Relaxed structures: amorphous SiO2/HfO2 with an oxide layer of 75% Be and 25% Tl

Each slab has the added oxide between SiO2 below and HfO2 above. Learned potentials melted, quenched and relaxed it. DFT then relaxed only its middle, for up to 12 steps.

A slab (Be6Hf24O103Si24Tl2), relaxed in r2SCAN:
159
Lattice="10.5 0 0 0 10.5 0 0 0 28" pbc="T T F"
O 8.882 0.385 5.021
O 0.942 1.291 5.114
O 3.593 0.827 5.248
O 0.524 9.231 5.243
O 6.196 0.616 5.333
O 0.556 6.672 5.475
Si 10.387 0.167 5.601
O 7.774 2.646 5.814
O 2.601 3.229 5.756
Si 7.65 1.052 5.867
Si 2.325 1.642 5.857
O 9.667 4.363 5.972
O 2.803 8.039 5.98
Si 1.197 8.036 6.096
Si 4.857 0.524 6.232
O 7.023 5.058 6.237
O 5.389 7.23 6.163
Si 0.125 5.529 6.542
Si 8.195 3.984 6.593
O 4.294 5.002 6.568
Si 5.708 5.776 6.825
Si 4.173 8.086 6.84
O 4.696 9.592 6.933
Si 2.924 4.26 6.971
O 10.269 0.291 7.211
O 1.544 5.079 7.202
O 7.701 0.554 7.419
O 2.305 1.253 7.46
O 4.858 1.587 7.489
O 9.619 6.216 7.635
O 0.794 8.129 7.693
O 8.791 8.791 8.116
Si 8.999 10.402 8.121
O 8.339 3.732 8.19
O 3.883 7.493 8.334
Si 3.509 1.893 8.367
O 3.242 3.494 8.376
O 5.988 5.991 8.412
Si 9.894 7.629 8.372
Si 5.034 6.939 9.318
O 9.415 0.36 9.609
Si 8.367 3.822 9.838
O 5.989 8.122 9.797
O 3.53 1.427 9.909
O 10.244 7.538 9.915
O 9.953 4.071 10.311
O 7.989 2.327 10.494
O 7.434 4.872 10.539
O 1.636 5.622 10.497
O 4.171 6.352 10.587
O 7.109 10.283 10.616
Si 8.39 0.779 10.784
O 2.273 8.268 11.014
Si 6.824 8.746 10.999
Si 2.651 6.746 11.094
Si 0.352 4.974 11.277
O 8.146 7.884 11.299
Si 9.722 7.656 11.422
Si 3.34 1.027 11.481
Be 1.398 9.399 11.557
O 1.942 0.289 11.75
O 4.635 0.107 11.851
O 10.047 6.186 12.04
O 10.455 8.908 12.206
O 8.908 0.599 12.287
Tl 6.217 5.496 12.383
O 5.969 8.514 12.355
O 1.086 4.106 12.501
O 3.561 2.244 12.571
O 2.563 6.394 12.748
Tl 7.429 2.536 13.136
Be 2.289 4.887 13.12
Si 5.154 9.71 13.072
Be 9.373 9.889 13.231
Be 0.391 3.04 13.507
O 3.892 9.062 13.827
O 9.482 3.377 13.892
O 8.303 8.769 13.879
O 6.149 0.002 14.104
O 1.333 2.014 14.247
O 3.075 4.449 14.303
Hf 2.717 7.653 14.415
Hf 3.328 2.421 14.528
O 9.68 0.06 14.699
Si 8.616 7.596 14.944
O 9.96 6.766 14.957
O 4.426 6.799 15.107
O 7.198 6.773 15.137
Be 9.317 4.087 15.189
O 1.55 8.975 15.245
Hf 0.972 0.355 15.386
O 3.243 0.628 15.62
Hf 7.477 10.174 15.565
O 4.978 3.335 15.679
Be 0.369 6.026 16.029
Si 5.822 7.073 15.98
O 8.004 4.211 16.097
O 10.416 4.554 16.149
O 2.046 6.431 16.128
O 8.264 1.515 16.245
Hf 3.743 4.995 16.246
O 8.625 8.568 16.309
O 2.527 3.246 16.396
O 5.864 8.694 16.35
Hf 6.665 2.803 16.593
O 5.98 0.82 16.699
O 5.505 5.818 16.986
Hf 4.32 10.289 17.111
O 0.633 1.036 17.282
O 10.47 6.412 17.719
Hf 9.133 4.792 17.804
Hf 9.257 1.435 18.018
O 3.518 8.516 17.992
Hf 1.904 2.749 18.107
Hf 1.932 7.238 18.139
O 3.431 1.286 18.212
O 3.07 4.947 18.237
Hf 9.28 8.178 18.172
O 7.685 3.033 18.338
O 8.274 10.132 18.347
O 10.385 3.197 18.365
O 7.968 6.562 18.401
O 0.674 8.688 18.457
O 5.365 10.155 19.28
O 5.257 3.172 19.456
O 5.223 6.653 19.625
O 8.726 1.439 20.018
O 2.758 3.044 20.046
O 8.758 4.782 19.973
Hf 4.286 4.904 20.017
O 2.704 6.839 20.021
Hf 4.286 1.367 20.115
O 8.642 8.379 20.076
Hf 4.299 8.452 20.099
O 3.002 10.142 20.227
Hf 7.215 3.149 20.369
Hf 7.214 6.652 20.368
Hf 7.215 10.15 20.372
O 6.324 1.399 20.994
O 0.3 3.14 21.025
O 6.326 4.9 20.987
O 0.299 6.645 21.028
O 6.324 8.399 20.995
O 0.298 10.143 21.037
Hf 9.736 1.397 21.741
Hf 9.738 4.898 21.728
Hf 9.737 8.398 21.737
O 3.377 1.396 21.915
O 3.379 4.899 21.913
O 3.381 8.398 21.925
Hf 2.05 3.145 21.962
Hf 2.051 6.646 21.963
Hf 2.051 10.143 21.967
O 8.522 3.147 22.088
O 8.52 6.642 22.084
O 8.52 10.144 22.094
O 1.011 1.398 22.81
O 1.012 4.893 22.801
O 1.01 8.392 22.809

A slab (Be6Hf24O103Si24Tl2), relaxed in r2SCAN:
159
Lattice="10.5 0 0 0 10.5 0 0 0 28" pbc="T T F"
O 8.595 2.858 5.187
O 0.786 3.398 5.364
O 10.207 0.818 5.452
O 5.875 2.416 5.509
O 2.65 5.409 5.526
O 3.262 2.797 5.662
O 3.583 8.041 5.736
O 1.741 9.798 5.728
Si 10.053 2.413 5.79
O 4.184 0.282 5.948
Si 7.246 3.088 6.089
Si 2.167 3.931 6.067
O 9.866 8.601 6.146
Si 4.482 1.883 6.193
O 5.073 6.066 6.3
Si 3.532 6.531 6.34
O 7.477 7.368 6.337
Si 3.209 9.513 6.323
Si 0.245 10.005 6.262
O 7.181 4.684 6.371
Si 6.567 6.095 6.874
Si 8.673 8.107 7.17
O 10.048 2.59 7.4
O 7.49 2.323 7.498
O 2.063 4.099 7.701
O 4.572 2.184 7.782
O 2.935 6.519 7.86
O 3.147 9.309 7.926
O 0.291 10.341 7.852
O 8.343 9.506 7.965
Si 8.811 2.454 8.42
O 8.938 7.068 8.439
O 6.499 6.269 8.495
O 5.427 10.327 8.697
Si 2.335 5.307 8.772
Si 9.527 10.202 8.862
Si 5.033 1.378 9.083
Si 3.987 9.748 9.222
O 8.998 1.141 9.336
O 9.034 3.748 9.34
O 0.736 5.503 9.281
Si 7.706 6.805 9.472
O 3.622 0.783 9.915
O 3.316 4.986 9.999
O 6.031 2.103 10.068
Si 9.871 4.936 10.059
O 9.976 9.27 10.12
O 7.08 8.111 10.194
O 4.004 8.681 10.382
O 8.548 5.869 10.471
O 7.27 0.146 11.305
O 10.46 4.499 11.501
Si 7.221 9.045 11.521
Si 6.338 1.487 11.598
Si 3.698 5.197 11.591
O 0.316 7.101 11.609
Si 10.117 8.566 11.603
Be 3.576 0.939 11.677
O 4.499 6.6 11.795
Si 4.335 8.182 11.909
O 4.638 4.046 12.145
O 4.956 0.977 12.213
O 8.603 8.563 12.216
O 6.98 2.667 12.447
O 2.277 5.376 12.367
Si 0.682 5.684 12.364
O 5.833 8.74 12.373
O 0.544 9.479 12.52
O 2.422 0.688 12.58
Be 6.039 3.87 12.837
O 3.106 8.649 12.821
Si 1.981 9.792 13.221
Tl 9.156 1.164 13.614
O 0.129 5.644 13.852
O 6.486 4.741 14.03
Be 6.319 8.937 14.163
O 7.157 10.286 14.327
Be 5.962 6.102 14.526
O 6.557 7.488 14.632
Tl 3.139 3.431 14.773
O 1.639 9.741 14.789
O 4.941 9.284 14.992
Be 7.016 3.794 15.143
O 6.055 2.566 15.435
O 0.302 2.767 15.373
O 4.605 6.245 15.371
Hf 5.767 0.51 15.529
Hf 10.274 4.739 15.544
Be 5.241 7.828 15.583
O 8.377 3.949 15.912
Si 1.671 9.51 16.406
O 1.503 4.955 16.527
O 9.421 6.179 16.729
O 2.977 8.698 16.834
O 1.736 0.541 17.019
O 4.252 1.241 16.958
O 0.364 8.742 17.005
Hf 0.45 2.075 17.197
O 6.33 4.712 17.243
O 5.47 7.803 17.198
O 6.703 0.648 17.271
Hf 4.603 5.77 17.305
O 3.834 3.958 17.438
Hf 5.614 2.773 17.527
O 9.559 0.956 17.883
Hf 8.274 4.594 17.931
O 10.192 3.833 18.008
Hf 9.721 7.54 18.097
Hf 1.698 4.771 18.442
O 2.903 6.387 18.386
O 7.497 2.783 18.602
O 8.266 9.143 18.591
Hf 3.215 1.113 18.696
O 1.83 2.616 18.708
O 7.99 6.445 18.743
Hf 3.557 8.316 18.699
Hf 7.922 0.741 18.784
Hf 6.621 7.922 18.814
O 0.312 6.237 19.161
O 5.277 6.433 19.242
O 5.249 9.478 19.236
O 2.466 9.815 19.241
O 4.861 2.298 19.274
O 3.794 0.913 20.832
O 9.044 0.919 20.826
O 3.79 4.417 20.83
O 9.039 4.419 20.828
O 3.793 7.917 20.833
O 9.042 7.911 20.83
O 1.07 0.912 21.028
O 6.322 0.913 21.019
O 1.068 4.413 21.033
O 6.317 4.413 21.02
O 1.069 7.907 21.031
O 6.319 7.914 21.021
Hf 5.204 2.663 21.311
Hf 10.455 2.663 21.314
Hf 5.203 6.163 21.31
Hf 10.453 6.16 21.32
Hf 5.203 9.664 21.314
Hf 10.457 9.661 21.313
Hf 2.541 0.911 22.418
Hf 7.791 0.913 22.41
Hf 2.542 4.411 22.419
Hf 7.788 4.412 22.411
Hf 2.541 7.91 22.42
Hf 7.788 7.912 22.412
O 1.392 2.661 22.844
O 3.834 2.662 22.784
O 6.641 2.663 22.837
O 9.082 2.665 22.783
O 3.837 6.163 22.787
O 6.641 6.163 22.836
O 9.082 6.162 22.791
O 1.392 9.659 22.843
O 3.834 9.665 22.79
O 6.642 9.664 22.838
O 9.082 9.666 22.78
O 1.394 6.16 22.851

A slab (Be6Hf24O103Si24Tl2), relaxed in r2SCAN:
159
Lattice="10.5 0 0 0 10.5 0 0 0 28" pbc="T T F"
O 2.804 2.815 5.323
O 8.186 3.61 5.304
O 4.209 0.537 5.534
O 5.684 2.677 5.47
O 0.268 4.088 5.644
O 9.304 6.249 5.561
O 7.726 0.898 5.688
O 0.856 7.983 5.745
Si 4.201 2.12 5.896
Si 7.235 2.443 5.979
Si 9.264 4.665 5.977
O 8.827 8.846 5.987
O 6.186 9.282 5.966
O 3.549 8.567 6.053
Si 1.425 3.113 6.214
Si 9.853 7.605 6.297
Si 4.667 9.713 6.354
Si 7.643 9.903 6.38
O 0.707 1.694 6.608
Si 2.077 8.446 6.729
O 1.689 9.894 7.334
O 4.124 2.274 7.502
O 8.797 4.752 7.532
O 7.365 2.613 7.601
O 1.978 3.761 7.6
Si 0.971 0.713 7.891
O 10.065 7.369 7.923
O 4.688 10.034 7.943
O 2.145 7.383 7.962
O 7.71 10.076 7.99
Si 2.926 2.761 8.469
Si 7.881 3.848 8.518
O 6.702 5.091 8.582
O 10.11 0.345 8.654
O 1.993 1.491 8.898
Si 0.854 7.152 8.926
Si 5.763 9.351 8.933
O 5.876 7.766 9.031
Si 8.703 10.432 9.34
O 0.894 5.661 9.538
O 3.66 3.619 9.597
Si 6.425 6.242 9.67
O 8.405 3.596 9.973
O 0.872 8.257 10.094
O 5.804 10.344 10.136
O 8.599 9.069 10.152
O 7.981 1.035 10.285
O 5.884 2.68 10.378
O 5.308 5.491 10.572
O 7.662 6.722 10.577
Si 4.845 3.93 10.656
Si 6.442 1.225 10.821
Si 0.854 5.129 11.104
O 1.718 3.745 11.287
Si 8.292 8.003 11.368
Be 8.726 3.976 11.497
O 9.917 4.874 11.629
Si 0.785 7.874 11.687
O 1.506 6.428 11.901
O 3.288 1.511 11.975
O 9.716 7.71 12.037
O 4.219 3.861 12.147
O 5.935 0.966 12.326
Si 2.799 3.059 12.273
O 7.287 8.576 12.492
O 1.408 9.127 12.467
Si 4.404 0.702 12.901
O 8.121 3.627 12.888
O 3.974 9.643 12.878
Tl 0.156 1.255 13.479
Si 2.575 9.169 13.633
O 2.282 3.089 13.77
O 7.496 6.416 13.856
Si 7.386 8.014 14.076
O 2.606 7.668 14.172
O 4.48 1.245 14.426
Hf 7.747 4.632 14.517
O 8.67 8.733 14.707
O 2.206 10.332 14.684
O 5.986 3.925 14.814
Be 1.383 3.779 14.934
O 6.087 8.35 14.992
O 0.336 5.071 15.071
Tl 7.166 0.808 15.207
Hf 4.149 3.235 15.297
Hf 1.724 6.533 15.534
Be 3.382 0.438 15.625
O 0.461 2.601 15.553
O 2.693 4.59 15.63
Be 9.711 8.891 15.789
O 0.335 7.94 16.211
O 3.069 1.81 16.37
O 8.462 5.486 16.487
O 3.425 6.954 16.627
O 4.037 9.752 16.629
O 9.484 10.182 16.715
Hf 5.233 7.999 16.788
O 8.851 2.798 16.905
Hf 10.249 4.435 17.02
Hf 0.108 1.429 17.176
O 4.823 3.345 17.151
O 5.81 6.106 17.346
O 1.046 5.986 17.595
Be 0.34 7.775 17.85
O 7.012 8.303 17.834
Be 5.314 4.66 17.913
O 6.972 0.83 18.044
O 1.086 3.168 17.989
O 1.567 0.576 18.122
Hf 3.104 2.677 18.235
Hf 7.707 6.119 18.258
Hf 3.022 9.827 18.42
Hf 8.27 9.796 18.372
Hf 7.73 2.602 18.523
Hf 2.803 6.52 18.481
O 1.677 8.247 18.549
O 6.694 4.347 18.686
O 9.48 8.008 18.728
O 9.276 4.693 18.84
O 4.255 8.072 18.843
O 4.078 1.066 18.943
O 9.39 1.161 18.907
O 3.881 4.695 18.853
O 2.949 2.826 20.523
O 8.2 2.834 20.526
O 2.954 6.332 20.522
O 8.202 6.33 20.528
O 2.952 9.837 20.527
O 8.204 9.831 20.527
O 0.228 2.832 20.723
O 5.478 2.829 20.72
O 0.23 6.33 20.717
O 5.48 6.332 20.724
O 0.229 9.831 20.725
O 5.482 9.831 20.718
Hf 4.363 1.08 21.011
Hf 9.616 1.08 21.011
Hf 4.367 4.58 21.006
Hf 9.614 4.581 21.011
Hf 4.368 8.082 21.008
Hf 9.616 8.08 21.011
Hf 1.701 2.829 22.11
Hf 6.949 2.83 22.111
Hf 1.702 6.329 22.106
Hf 6.952 6.33 22.114
Hf 1.702 9.83 22.112
Hf 6.951 9.83 22.11
O 0.553 1.081 22.538
O 2.994 1.082 22.486
O 5.802 1.08 22.537
O 8.243 1.083 22.482
O 0.555 4.583 22.536
O 2.996 4.58 22.477
O 5.804 4.58 22.535
O 8.245 4.582 22.486
O 0.555 8.078 22.537
O 2.996 8.082 22.478
O 5.805 8.084 22.539
O 8.246 8.08 22.484

A slab (Be6Hf24O103Si24Tl2), relaxed in r2SCAN:
159
Lattice="10.5 0 0 0 10.5 0 0 0 28" pbc="T T F"
O 7.322 1.73 5.272
O 6.641 9.567 5.352
O 9.236 10.458 5.381
O 7.495 7.1 5.538
O 0.609 8.67 5.497
O 7.77 4.581 5.59
O 1.306 0.767 5.741
Si 7.697 0.242 5.825
O 10.034 6.24 5.804
O 4.83 7.526 5.94
O 2.22 6.694 5.998
Si 0.179 10.134 6.036
Si 6.352 8.117 6.084
O 3.028 2.708 6.211
Si 7.357 3.101 6.179
Si 8.454 5.959 6.18
O 4.219 4.967 6.3
Si 0.727 7.261 6.298
Si 3.73 6.478 6.564
O 5.844 3.1 6.796
Si 1.938 1.7 6.913
Si 4.263 3.494 6.967
O 8.655 2.882 7.107
O 7.672 0.173 7.459
O 0.671 2.4 7.714
O 6.643 8.289 7.667
O 0.143 10.117 7.666
O 8.443 6.073 7.814
O 0.541 7.594 7.898
O 2.887 0.908 7.999
O 3.634 6.554 8.162
Si 9.725 2.888 8.295
Si 7.491 9.409 8.468
O 3.903 3.24 8.559
Si 0.024 8.908 8.746
O 10.012 4.357 8.93
O 8.898 8.753 8.938
Si 3.44 1.821 9.225
Si 9.184 5.731 9.211
O 9.248 1.946 9.569
Si 3.41 5.976 9.615
O 2.142 4.925 9.726
O 4.735 1.092 9.76
O 6.694 9.858 9.776
O 10.358 6.489 10.091
O 0.782 9.188 10.101
O 2.272 2.092 10.319
O 7.994 5.721 10.289
O 4.759 5.762 10.44
Si 5.331 10.293 10.524
O 2.495 7.054 10.552
Si 1.25 5.938 10.664
O 4.268 9.138 10.68
Si 8.861 2.23 11.11
O 7.749 3.389 11.237
Be 3.389 8.161 11.448
Be 1.331 9.571 11.468
Si 1.506 1.951 11.721
O 10.394 2.876 11.735
Si 7.752 4.957 11.687
O 5.772 0.472 11.924
O 1.042 0.487 12.036
O 8.377 1.034 12.051
O 1.028 5.281 12.147
Si 4.894 5.789 12.101
O 6.502 5.657 12.389
O 2.249 8.71 12.43
O 4.163 7.169 12.604
O 4.213 4.498 12.66
O 9.02 4.978 12.732
Si 10.453 4.25 12.807
O 2.237 2.75 12.877
Si 6.976 0.809 12.952
Be 3.205 3.831 13.459
Be 3.016 7.856 13.529
O 6.532 2.137 13.776
Tl 3.986 0.042 13.943
O 7.054 9.965 13.856
O 0.214 3.645 14.268
Tl 0.453 9.754 14.598
O 2.769 4.112 14.923
O 2.923 8.135 14.986
Si 1.52 3.074 15.139
Be 7.03 2.332 15.207
O 1.931 1.51 15.309
Be 7.316 10.265 15.288
O 8.027 1.143 15.462
O 6.745 3.177 16.532
O 1.215 3.459 16.696
O 7.01 9.627 16.694
O 1.712 6.342 16.859
O 1.734 9.787 16.891
O 4.27 9.933 16.858
O 3.954 2.813 17.036
O 4.235 6.31 16.951
O 9.448 6.339 17.009
O 6.984 6.369 16.969
Hf 2.931 8.026 16.983
Hf 2.945 0.977 17.138
O 9.494 9.778 17.085
O 9.246 2.842 17.194
Hf 2.929 4.713 17.196
Hf 8.348 1.01 17.407
Hf 8.13 4.643 17.351
Hf 8.211 8.01 17.416
Hf 5.49 2.873 18.376
Hf 5.55 9.821 18.419
O 6.694 1.131 18.487
O 1.5 1.242 18.486
Hf 0.312 2.955 18.512
Hf 0.416 6.353 18.463
Hf 5.57 6.367 18.459
Hf 0.457 9.814 18.504
O 1.532 8.074 18.664
O 6.749 4.533 18.751
O 1.576 4.621 18.788
O 4.258 8.131 18.817
O 6.782 8.143 18.789
O 4.229 1.046 18.902
O 4.253 4.611 18.876
O 9.486 4.647 18.948
O 9.59 1.068 19.012
O 9.513 8.075 18.971
O 0.156 2.85 20.604
O 5.404 2.855 20.597
O 0.158 6.356 20.603
O 5.405 6.352 20.595
O 0.157 9.852 20.608
O 5.406 9.853 20.597
O 2.875 2.853 20.789
O 8.13 2.855 20.797
O 2.879 6.354 20.797
O 8.128 6.356 20.792
O 2.878 9.856 20.79
O 8.131 9.853 20.797
Hf 3.995 1.105 21.076
Hf 9.246 1.104 21.089
Hf 3.992 4.603 21.079
Hf 9.242 4.607 21.082
Hf 3.995 8.105 21.077
Hf 9.247 8.104 21.088
Hf 1.409 2.852 22.187
Hf 6.656 2.853 22.183
Hf 1.409 6.353 22.188
Hf 6.656 6.353 22.182
Hf 1.413 9.853 22.188
Hf 6.659 9.852 22.183
O 0.114 1.105 22.565
O 2.558 1.104 22.606
O 5.362 1.106 22.55
O 7.803 1.103 22.61
O 0.111 4.608 22.555
O 2.553 4.6 22.608
O 5.358 4.604 22.554
O 7.801 4.606 22.606
O 0.117 8.103 22.563
O 2.559 8.107 22.606
O 5.363 8.105 22.551
O 7.805 8.101 22.61

A slab (Be6Hf24O103Si24Tl2), relaxed in r2SCAN:
159
Lattice="10.5 0 0 0 10.5 0 0 0 28" pbc="T T F"
O 2.17 0.05 5.325
O 9.89 1.242 5.284
O 4.675 0.869 5.35
O 7.197 1.579 5.527
O 4.207 8.718 5.686
O 5.341 3.475 5.805
Si 0.76 0.581 5.977
Si 3.661 10.243 5.955
Si 5.706 1.906 6.07
O 4.379 6.017 6.064
O 2.787 3.875 6.166
Si 8.631 1.666 6.277
Si 4.265 4.461 6.519
Si 4.683 7.5 6.677
O 0.191 9.733 6.684
O 0.354 4.46 6.835
O 1.183 1.843 6.903
O 8.65 3.185 6.866
O 6.298 7.531 6.938
Si 1.56 3.396 7.114
O 8.454 5.859 7.241
O 8.646 0.603 7.52
Si 9.352 4.511 7.47
O 3.704 10.429 7.58
O 5.608 1.663 7.687
Si 7.62 7.162 7.825
O 8.622 8.437 7.822
Si 9.533 9.768 7.827
O 3.813 7.754 8.033
O 4.452 4.374 8.143
Si 4.726 0.668 8.61
O 2.054 3.38 8.659
O 1.456 7.959 8.968
O 9.582 4.357 9.066
O 7.009 6.58 9.145
Si 3.28 4.309 9.279
Si 2.933 7.442 9.314
O 10.103 9.697 9.331
O 5.858 10.103 9.271
O 2.864 5.846 9.649
O 9.837 6.938 9.761
O 3.698 0.731 9.925
Si 0.204 8.302 9.906
Si 9.609 5.453 10.363
O 3.457 8.466 10.444
O 3.945 3.546 10.539
Si 6.824 6.544 10.713
Si 6.301 9.693 10.808
O 5.758 5.347 10.867
Si 3.595 9.98 11.017
O 6.699 8.122 11.072
O 7.439 0.209 11.317
O 8.218 5.842 11.286
O 6.32 2.61 11.387
Si 5.297 3.87 11.385
O 0.486 8.606 11.451
O 0.126 5.099 11.565
O 5.018 9.97 11.773
O 2.482 10.136 12.182
Si 7.176 1.51 12.306
O 0.206 0.645 12.393
Si 0.94 9.726 12.544
O 8.63 2.166 12.584
O 4.967 4.159 12.929
O 4.029 6.69 12.924
Be 8.125 5.941 13.044
O 0.535 3.148 13.167
Si 10.422 4.647 13.17
Si 10.057 1.841 13.261
O 6.65 6.322 13.409
O 8.873 4.737 13.54
Si 5.09 5.712 13.551
O 6.461 1.033 13.671
Be 9.44 8.781 13.85
O 8.831 7.333 13.881
O 0.524 8.998 13.941
O 8.603 9.992 14.052
Tl 3.637 2.324 14.21
Tl 3.605 8.45 14.271
O 0.563 5.584 14.378
Be 7.073 10.216 14.361
Be 7.224 7.416 14.574
O 6.42 8.802 14.707
Be 9.911 6.605 14.758
O 10.045 1.528 14.855
O 4.981 5.323 15.089
Be 9.064 0.325 15.282
O 7.55 0.387 16.151
O 7.292 6.882 16.173
O 2.008 3.454 16.302
O 10 7.016 16.262
O 1.975 0.053 16.426
O 4.929 0.061 16.534
O 4.728 3.235 16.491
O 7.226 3.534 16.509
O 1.996 7.057 16.467
O 9.945 10.266 16.487
O 10.05 3.602 16.592
Hf 0.785 1.815 16.708
Hf 0.907 5.215 16.679
Hf 6.01 5.221 16.738
O 4.808 7.182 16.694
Hf 6.005 8.761 16.727
Hf 0.925 8.794 16.796
Hf 6.135 1.795 16.883
Hf 8.699 6.995 17.905
Hf 8.67 0.031 18.029
Hf 3.451 0.052 17.99
Hf 3.408 3.462 17.974
Hf 8.642 3.586 17.993
Hf 3.38 7.031 18.037
O 7.568 8.786 18.016
O 2.305 5.214 18.144
O 2.271 1.782 18.205
O 7.578 5.352 18.235
O 7.543 1.756 18.335
O 2.3 8.815 18.258
O 10.082 1.691 18.361
O 4.809 5.202 18.402
O 10.125 5.402 18.372
O 10.115 8.68 18.421
O 4.83 1.736 18.502
O 4.806 8.878 18.5
O 3.677 0.026 20.112
O 8.927 0.023 20.105
O 3.686 3.519 20.111
O 8.937 3.513 20.107
O 3.679 7.028 20.115
O 8.931 7.023 20.108
O 0.955 0.023 20.306
O 6.205 0.022 20.308
O 0.964 3.52 20.299
O 6.214 3.521 20.299
O 0.957 7.022 20.306
O 6.206 7.023 20.309
Hf 5.093 1.773 20.594
Hf 10.343 1.772 20.591
Hf 5.097 5.27 20.596
Hf 10.348 5.268 20.59
Hf 5.09 8.774 20.6
Hf 10.342 8.773 20.592
Hf 2.426 0.024 21.696
Hf 7.678 0.021 21.692
Hf 2.43 3.52 21.694
Hf 7.681 3.517 21.69
Hf 2.428 7.023 21.697
Hf 7.681 7.02 21.693
O 1.279 1.776 22.121
O 3.721 1.773 22.069
O 6.531 1.774 22.12
O 8.971 1.767 22.065
O 1.284 5.27 22.119
O 3.725 5.271 22.064
O 6.536 5.269 22.12
O 8.976 5.267 22.058
O 1.279 8.773 22.119
O 3.72 8.778 22.072
O 6.532 8.772 22.122
O 8.972 8.773 22.063

A slab (Be6Hf24O103Si24Tl2), relaxed in r2SCAN:
159
Lattice="10.5 0 0 0 10.5 0 0 0 28" pbc="T T F"
O 2.688 8.373 5.266
O 5.634 8.903 5.306
O 8.114 7.74 5.363
O 8.917 5.226 5.598
O 0.233 7.231 5.588
O 9.83 2.774 5.811
O 2.514 5.866 5.936
O 7.098 3.295 6.015
Si 9.237 6.753 6.026
Si 4.132 8.754 5.968
O 1.936 1.716 6.086
Si 1.753 7.309 6.114
Si 7.04 8.724 6.11
O 4.581 2.198 6.276
Si 8.638 3.799 6.312
O 4.945 4.82 6.257
O 7.721 10.191 6.329
Si 0.407 1.832 6.638
O 3.812 10.216 6.576
O 10.269 0.332 6.682
Si 5.612 3.394 6.68
Si 3.354 1.25 6.787
Si 3.883 5.871 6.831
O 4.424 7.41 6.856
Si 8.854 0.055 7.442
O 9.16 6.843 7.649
O 6.888 8.104 7.632
O 1.863 7.658 7.733
O 8.757 3.938 7.939
O 0.353 2.418 8.176
O 8.46 1.379 8.292
O 5.71 3.415 8.284
O 3.043 1.366 8.356
O 3.432 5.638 8.386
Si 8.254 7.881 8.504
O 9.001 9.326 8.486
Si 9.342 2.672 8.77
Si 2.546 6.866 9.011
O 5.479 0.963 9.329
Si 3.873 1.095 9.679
Si 5.643 2.584 9.697
O 3.582 7.917 9.749
O 8 7.189 9.897
O 1.522 6.412 10.193
O 4.062 2.603 10.312
O 9.373 2.888 10.36
O 3.198 10.473 10.563
O 6.561 2.965 10.916
Si 3.45 8.93 11.039
Tl 5.489 5.619 11.321
O 8.905 0.517 11.414
Si 8.573 7.41 11.384
O 10.139 7.691 11.5
Si 1.164 7.185 11.625
Tl 2.017 3.742 11.651
O 2.057 8.514 11.735
Si 9.31 2.074 11.796
O 7.716 8.666 11.897
O 4.695 8.93 12.02
O 8.278 5.981 12.061
O 0.303 2.124 12.404
Be 6.547 2.28 12.403
Si 7.901 10.197 12.375
O 6.452 0.433 12.464
O 8.142 2.499 12.876
O 1.481 6.27 12.911
Be 5.186 10.086 12.865
O 5.109 2.588 13.293
O 6.627 4.7 13.541
Si 7.965 5.612 13.615
Be 0.939 1.548 13.768
O 8.574 10.037 13.859
O 0.857 10.395 13.948
O 4.396 0.134 14.144
O 2.443 2.071 14.072
Si 4.049 1.727 14.195
O 4.622 6.49 14.151
Be 9.861 0.263 14.317
O 7.505 7.023 14.266
O 9.142 4.856 14.38
Hf 2.693 6.385 14.576
O 2.594 8.504 14.745
O 10.059 1.681 14.805
O 3.205 4.459 14.782
Hf 5.273 4.298 14.949
Be 5.946 6.989 14.904
Hf 8.727 3.087 15.207
Si 1.262 9.377 15.158
O 6.006 8.514 15.401
O 10.327 8.652 15.44
Be 2.604 3.151 15.486
Hf 8.253 8.608 15.484
O 4.24 2.442 15.674
O 6.744 2.928 15.788
Hf 4.283 9.262 15.986
O 5.941 5.8 16.143
O 2.279 6.542 16.506
O 1.897 10.11 16.492
O 7.878 10.235 16.515
O 1.57 3.265 16.57
O 8.176 7.209 16.919
O 9.285 3.391 16.983
O 4.897 0.197 17.05
Hf 5.857 1.848 17.309
O 4.48 7.921 17.541
Hf 6.31 6.814 17.922
O 10.012 1.053 18.113
Hf 0.43 3.339 18.072
O 4.57 2.983 18.23
Hf 2.939 6.904 18.301
Hf 8.425 10.329 18.414
Hf 1.124 10.412 18.371
O 10.464 5.379 18.464
O 9.986 8.915 18.491
Hf 9.287 6.879 18.602
O 4.71 5.535 18.731
O 7.131 1.448 18.776
O 2.396 4.846 18.882
O 7.513 5.634 18.905
O 2.074 8.604 18.925
O 7.253 8.559 18.909
O 1.793 1.735 18.964
Si 3.884 4.149 19.027
O 3.406 3.475 20.563
O 8.658 3.467 20.566
O 3.413 6.967 20.563
O 8.661 6.97 20.563
O 3.411 10.465 20.566
O 8.66 10.467 20.565
O 0.881 3.468 20.76
O 6.131 3.468 20.759
O 0.887 6.97 20.755
O 6.136 6.97 20.762
O 0.885 10.469 20.761
O 6.135 10.467 20.757
Hf 1.997 1.719 21.05
Hf 7.249 1.719 21.049
Hf 2 5.219 21.047
Hf 7.248 5.219 21.049
Hf 2.004 8.72 21.049
Hf 7.253 8.719 21.05
Hf 4.661 3.469 22.147
Hf 9.911 3.467 22.149
Hf 4.665 6.968 22.149
Hf 9.918 6.968 22.145
Hf 4.668 10.467 22.147
Hf 9.915 10.466 22.149
O 3.372 1.724 22.518
O 8.62 1.719 22.522
O 3.369 5.221 22.524
O 8.621 5.221 22.52
O 3.377 8.718 22.523
O 8.627 8.72 22.523
O 0.561 1.717 22.576
O 5.811 1.717 22.572
O 0.562 5.219 22.57
O 5.81 5.217 22.573
O 0.568 8.717 22.572
O 5.818 8.72 22.575
